Relaxed structures from a DFT study of CH3CH2CH2CH2 adsorbed on Al/Rh-terminated RhAl(110)

They can include metastable forms and reference structures, such as a clean host or a free molecule. Learned potentials proposed many of the starting structures, and made any amorphous part.

A slab (Al32C4H9Rh32), relaxed in rev-vdW-DF2 with the first 32 atoms held:
77
Lattice="10.3569 0 0 -3.4523 9.7646 0 0 0 25" pbc="T T F"
Rh 0.863 1.221 6
Al 3.452 1.221 6
Rh 6.042 1.221 6
Al 8.631 1.221 6
Al 0 3.662 6
Rh 2.589 3.662 6
Al 5.178 3.662 6
Rh 7.768 3.662 6
Rh -0.863 6.103 6
Al 1.726 6.103 6
Rh 4.315 6.103 6
Al 6.905 6.103 6
Al -1.726 8.544 6
Rh 0.863 8.544 6
Al 3.452 8.544 6
Rh 6.042 8.544 6
Al 0 0 8.114
Rh 2.589 0 8.114
Al 5.178 0 8.114
Rh 7.768 0 8.114
Rh -0.863 2.441 8.114
Al 1.726 2.441 8.114
Rh 4.315 2.441 8.114
Al 6.905 2.441 8.114
Al -1.726 4.882 8.114
Rh 0.863 4.882 8.114
Al 3.452 4.882 8.114
Rh 6.042 4.882 8.114
Rh -2.589 7.324 8.114
Al 0 7.324 8.114
Rh 2.589 7.324 8.114
Al 5.179 7.324 8.114
Rh 0.862 1.22 10.187
Al 3.451 1.219 10.248
Rh 6.035 1.223 10.182
Al 8.629 1.218 10.243
Al 0.003 3.663 10.245
Rh 2.593 3.657 10.183
Rh 7.761 3.668 10.192
Rh -0.882 6.119 10.184
Al 1.725 6.102 10.244
Rh 4.325 6.098 10.194
Rh 0.862 8.543 10.188
Al 3.453 8.546 10.245
Rh 6.062 8.533 10.183
Al 5.175 3.658 10.255
Al 6.905 6.106 10.275
Al -1.724 8.547 10.276
Rh 7.769 0 12.242
Rh 0.868 4.884 12.243
Rh 2.597 0.011 12.261
Rh 4.31 2.433 12.258
Rh 9.489 2.441 12.251
Rh 6.04 4.879 12.285
Rh 2.593 7.321 12.252
Al 1.72 2.444 12.438
Al 6.904 2.42 12.412
Al -1.694 4.889 12.393
Al 3.439 4.877 12.417
Al 0.004 7.314 12.418
Rh 7.767 7.312 12.394
Al 5.178 7.351 12.408
Al 1.733 9.76 12.441
Al 6.895 9.763 12.412
H 6.273 4.958 14.287
C 7.717 7.387 14.603
H -1.775 8.012 14.867
H 6.823 7.957 14.909
H -1.715 5.467 15.084
C 6.513 5.225 15.367
C 7.77 6.08 15.389
H 5.643 5.816 15.701
H 7.459 3.309 15.766
H 5.706 3.328 16.075
C 6.628 3.924 16.148
H 7.96 6.337 16.453
H 6.822 4.121 17.213

A slab (Al32C4H9Rh32), relaxed in rev-vdW-DF2 with the first 32 atoms held:
77
Lattice="10.3569 0 0 -3.4523 9.7646 0 0 0 25" pbc="T T F"
Rh 0.863 1.221 6
Al 3.452 1.221 6
Rh 6.042 1.221 6
Al 8.631 1.221 6
Al 0 3.662 6
Rh 2.589 3.662 6
Al 5.178 3.662 6
Rh 7.768 3.662 6
Rh -0.863 6.103 6
Al 1.726 6.103 6
Rh 4.315 6.103 6
Al 6.905 6.103 6
Al -1.726 8.544 6
Rh 0.863 8.544 6
Al 3.452 8.544 6
Rh 6.042 8.544 6
Al 0 0 8.114
Rh 2.589 0 8.114
Al 5.178 0 8.114
Rh 7.768 0 8.114
Rh -0.863 2.441 8.114
Al 1.726 2.441 8.114
Rh 4.315 2.441 8.114
Al 6.905 2.441 8.114
Al -1.726 4.882 8.114
Rh 0.863 4.882 8.114
Al 3.452 4.882 8.114
Rh 6.042 4.882 8.114
Rh -2.589 7.324 8.114
Al 0 7.324 8.114
Rh 2.589 7.324 8.114
Al 5.179 7.324 8.114
Rh 0.862 1.219 10.187
Al 3.451 1.218 10.248
Rh 6.035 1.223 10.182
Al 8.629 1.218 10.243
Al 0.003 3.663 10.245
Rh 2.593 3.657 10.183
Rh 7.76 3.668 10.193
Rh -0.882 6.119 10.184
Al 1.725 6.101 10.244
Rh 4.325 6.098 10.194
Rh 0.862 8.542 10.188
Al 3.453 8.546 10.245
Rh 6.062 8.533 10.184
Al 5.175 3.658 10.255
Al 6.905 6.106 10.275
Al -1.725 8.546 10.277
Rh 7.769 0 12.242
Rh 0.868 4.883 12.243
Rh 2.597 0.011 12.261
Rh 4.31 2.433 12.258
Rh 9.489 2.441 12.251
Rh 6.04 4.879 12.285
Rh 2.593 7.321 12.252
Al 1.72 2.444 12.438
Al 6.904 2.42 12.412
Al -1.694 4.889 12.393
Al 3.438 4.877 12.416
Al 0.003 7.314 12.419
Rh 7.767 7.31 12.395
Al 5.178 7.351 12.408
Al 1.732 9.76 12.441
Al 6.895 9.762 12.412
H 6.261 4.956 14.286
C 7.71 7.386 14.604
H -1.778 8.006 14.868
H 6.82 7.963 14.907
H -1.735 5.462 15.092
C 6.491 5.232 15.366
C 7.752 6.081 15.392
H 5.62 5.832 15.684
H 7.422 3.316 15.795
H 5.665 3.346 16.078
C 6.588 3.938 16.159
H 7.937 6.339 16.456
H 6.767 4.144 17.226

A slab (Al32C4H9Rh32), relaxed in rev-vdW-DF2 with the first 32 atoms held:
77
Lattice="10.3569 0 0 -3.4523 9.7646 0 0 0 25" pbc="T T F"
Rh 0.863 1.221 6
Al 3.452 1.221 6
Rh 6.042 1.221 6
Al 8.631 1.221 6
Al 0 3.662 6
Rh 2.589 3.662 6
Al 5.178 3.662 6
Rh 7.768 3.662 6
Rh -0.863 6.103 6
Al 1.726 6.103 6
Rh 4.315 6.103 6
Al 6.905 6.103 6
Al -1.726 8.544 6
Rh 0.863 8.544 6
Al 3.452 8.544 6
Rh 6.042 8.544 6
Al 0 0 8.114
Rh 2.589 0 8.114
Al 5.178 0 8.114
Rh 7.768 0 8.114
Rh -0.863 2.441 8.114
Al 1.726 2.441 8.114
Rh 4.315 2.441 8.114
Al 6.905 2.441 8.114
Al -1.726 4.882 8.114
Rh 0.863 4.882 8.114
Al 3.452 4.882 8.114
Rh 6.042 4.882 8.114
Rh -2.589 7.324 8.114
Al 0 7.324 8.114
Rh 2.589 7.324 8.114
Al 5.179 7.324 8.114
Rh 0.857 1.223 10.182
Al 3.45 1.219 10.243
Rh 6.04 1.22 10.187
Al 8.629 1.22 10.248
Rh 2.581 3.668 10.194
Al 5.179 3.664 10.245
Rh 7.771 3.657 10.182
Rh -0.855 6.099 10.193
Rh 4.296 6.119 10.184
Al 6.903 6.101 10.243
Al -1.726 8.547 10.245
Rh 0.883 8.531 10.184
Rh 6.04 8.543 10.187
Al -0.003 3.659 10.255
Al 1.728 6.104 10.276
Al 3.453 8.546 10.277
Rh 2.589 0.004 12.242
Rh 6.041 4.885 12.242
Rh 7.775 0.013 12.259
Rh 4.311 2.444 12.252
Rh 9.488 2.434 12.257
Rh 0.857 4.882 12.285
Rh -2.587 7.32 12.251
Al 5.166 0 12.413
Al 1.724 2.426 12.414
Al 6.898 2.447 12.439
Al 3.476 4.894 12.407
Al 8.612 4.877 12.415
Rh 2.585 7.322 12.398
Al 5.182 7.316 12.413
Al -0.002 7.356 12.398
Al -3.448 9.761 12.438
H 0.911 5.093 14.316
C 2.633 7.4 14.608
H 2.818 8.457 14.848
H 3.536 6.859 14.93
H 0.511 7.465 15.088
H 3.186 4.654 15.345
C 1.134 5.416 15.384
C 1.42 6.912 15.395
H 1.983 3.479 15.905
C 2.257 4.544 15.928
H 0.195 5.211 15.925
H 1.581 7.193 16.458
H 2.487 4.815 16.97

A slab (Al32C4H9Rh32), relaxed in rev-vdW-DF2 with the first 32 atoms held:
77
Lattice="10.3569 0 0 -3.4523 9.7646 0 0 0 25" pbc="T T F"
Rh 0.863 1.221 6
Al 3.452 1.221 6
Rh 6.042 1.221 6
Al 8.631 1.221 6
Al 0 3.662 6
Rh 2.589 3.662 6
Al 5.178 3.662 6
Rh 7.768 3.662 6
Rh -0.863 6.103 6
Al 1.726 6.103 6
Rh 4.315 6.103 6
Al 6.905 6.103 6
Al -1.726 8.544 6
Rh 0.863 8.544 6
Al 3.452 8.544 6
Rh 6.042 8.544 6
Al 0 0 8.114
Rh 2.589 0 8.114
Al 5.178 0 8.114
Rh 7.768 0 8.114
Rh -0.863 2.441 8.114
Al 1.726 2.441 8.114
Rh 4.315 2.441 8.114
Al 6.905 2.441 8.114
Al -1.726 4.882 8.114
Rh 0.863 4.882 8.114
Al 3.452 4.882 8.114
Rh 6.042 4.882 8.114
Rh -2.589 7.324 8.114
Al 0 7.324 8.114
Rh 2.589 7.324 8.114
Al 5.179 7.324 8.114
Rh 0.861 1.22 10.19
Rh 6.036 1.223 10.183
Al 8.63 1.219 10.244
Al 0.005 3.661 10.245
Rh 2.596 3.655 10.182
Rh 7.757 3.671 10.195
Rh -0.875 6.118 10.181
Al 1.725 6.099 10.241
Rh 4.325 6.097 10.197
Rh 0.861 8.543 10.187
Al 3.451 8.548 10.245
Rh 6.065 8.537 10.184
Al 3.449 1.216 10.25
Al 5.173 3.654 10.26
Al 6.905 6.106 10.266
Al -1.724 8.548 10.272
Rh 7.763 0.012 12.245
Rh 0.868 4.888 12.24
Rh 2.583 7.316 12.25
Rh 4.304 2.427 12.262
Rh 9.487 2.44 12.253
Rh 6.042 4.877 12.288
Rh -0.865 9.763 12.265
Al 1.714 2.443 12.441
Al 6.897 2.427 12.422
Al -1.677 4.881 12.376
Al 3.434 4.869 12.419
Al -0.013 7.317 12.426
Rh 7.72 7.287 12.38
Al 5.149 7.373 12.377
Al 1.726 9.754 12.44
Al 6.899 9.756 12.443
H 6.303 5.146 14.289
C 7.762 6.802 14.521
H -1.662 6.277 14.791
C 6.567 5.991 15.01
H -2.557 7.777 15.028
H 5.659 6.621 15.052
H 5.332 3.692 16.025
H 7.667 4.645 16.286
C 6.774 5.29 16.357
C 5.559 4.465 16.776
H 4.665 5.099 16.881
H 7.002 6.058 17.117
H 5.728 3.96 17.738
